Relaxed surfaces of WMgN2 (R3m)

Miller indices refer to the conventional cell with roughly a = 2.9 Å, c = 16.1 Å. A slab's termination, or an adsorbate's site, needn't be the most stable one. Unless it was free, the lattice is the bulk crystal's, which may come from another functional.

A (0001) slab (6 Mg, 12 N and 6 W atoms), relaxed in r2SCAN with the first 10 atoms held:
24
Lattice="2.9043 0 0 0 5.0304 0 0 0 30.8064" pbc="T T F"
Mg 0 1.677 12.725
Mg 1.452 4.192 12.725
N 0 0 14.159
N 1.452 2.515 14.159
W 0 1.677 15.467
W 1.452 4.192 15.467
N 0 0 16.77
N 1.452 2.515 16.77
Mg 1.452 0.838 18.081
Mg 0 3.354 18.081
Mg 0 5.003 7.535
N 1.452 0.797 8.863
N 0 3.397 8.882
W 1.452 2.525 10.056
W 0 5.023 10.163
N 1.452 0.852 11.431
N 0 3.34 11.413
N 0 1.69 19.481
N 1.452 4.179 19.515
W 1.452 0.852 20.787
W 0 3.335 20.847
N 0 1.647 22.017
N 1.452 4.223 22.089
Mg 0 0.034 23.234

A (11-20) slab (8 Mg, 16 N and 8 W atoms), relaxed in r2SCAN:
32
Lattice="5.0304 0 0 1.6768 5.3555 0 0 0 24.9051" pbc="T T F"
Mg 1.755 2.505 7.318
N 3.422 1.344 7.362
N 5.276 3.942 7.362
W 4.743 0.022 7.506
Mg 4.243 2.649 8.733
W 2.446 0.011 8.793
N 0.85 1.306 8.841
N 2.539 4.076 8.829
W 5.033 0.016 10.284
N 3.326 1.305 10.252
Mg 1.679 2.637 10.269
N 5.004 4.079 10.261
W 2.498 0.016 11.723
N 0.827 1.32 11.734
Mg 4.176 2.627 11.704
N 2.501 4.067 11.735
W 5.014 0.016 13.182
N 3.342 1.32 13.171
Mg 1.661 2.627 13.201
N 5.017 4.067 13.17
W 2.517 0.016 14.621
Mg 4.194 2.637 14.637
N 2.489 4.079 14.644
N 0.811 1.305 14.653
W 4.961 0.011 16.112
N 3.365 1.306 16.064
N 5.055 4.076 16.076
Mg 1.727 2.649 16.172
W 2.228 0.022 17.399
N 0.907 1.344 17.543
N 2.76 3.942 17.544
Mg 4.27 2.505 17.587

A (0001) slab (3 Mg, 6 N and 3 W atoms), relaxed in r2SCAN with the first 4 atoms held:
12
Lattice="2.9043 0 0 -1.4522 2.5152 0 0 0 29.3729" pbc="T T F"
N 0 1.677 12.725
W 1.452 0.838 14.033
N 0 1.677 15.336
Mg 0 0 16.647
N 0 0 7.533
W 0 1.677 8.615
N 0 0 9.982
Mg 1.452 0.838 11.267
N 1.452 0.838 18.089
W 0 0 19.397
N 1.452 0.838 20.702
Mg 0 1.677 22.048

A (01-12) slab (7 Mg, 14 N and 7 W atoms), relaxed in r2SCAN with the first 12 atoms held:
28
Lattice="2.9043 0 0 0 5.6118 0 0 0 30.3327" pbc="T T F"
N 0 2.363 12.171
Mg 1.452 0.745 12.542
N 0 4.854 12.951
W 1.452 3.36 13.361
N 1.452 1.611 14.571
Mg 0 5.605 14.943
N 1.452 4.103 15.351
W 0 2.609 15.762
N 0 0.86 16.971
Mg 1.452 4.853 17.343
N 0 3.351 17.751
W 1.452 1.857 18.162
N 0 3.765 7.522
Mg 1.452 2.16 7.615
N 0 0.687 8.114
W 1.452 4.804 8.485
N 1.452 3.128 9.81
Mg 0 1.483 10.061
N 1.452 5.582 10.53
W 0 4.108 10.964
N 1.452 0.104 19.379
Mg 0 4.1 19.758
N 1.452 2.596 20.159
W 0 1.116 20.555
N 0 4.938 21.847
Mg 1.452 3.311 22.211
N 0 1.849 22.576
W 1.452 0.43 22.896

A (01-15) slab (7 Mg, 14 N and 7 W atoms), relaxed in r2SCAN with the first 12 atoms held:
28
Lattice="2.9043 0 0 1.4522 6.801 0 0 0 27.1379" pbc="T T F"
W 1.452 3.703 11.331
N 2.904 5.246 11.474
Mg 1.452 6.795 11.622
N 1.452 1.64 11.846
W 2.904 2.153 13.312
N 1.452 3.695 13.455
Mg 2.904 5.245 13.603
N 2.904 0.089 13.826
W 1.452 0.602 15.292
N 2.904 2.145 15.435
Mg 1.452 3.695 15.583
N 2.904 5.34 15.807
N 1.452 1.548 7.405
W 2.904 0.048 7.513
Mg 2.904 3.152 7.518
N 1.452 4.791 7.859
W 2.904 5.241 9.348
N 2.904 0.012 9.502
Mg 1.452 1.6 9.607
N 2.904 3.192 9.854
W 1.452 5.853 17.282
N 1.452 0.577 17.447
Mg 2.904 2.077 17.546
N 1.452 3.779 17.716
W 2.904 4.155 19.166
N 1.452 5.701 19.489
Mg 1.452 0.657 19.67
N 2.904 2.376 19.738
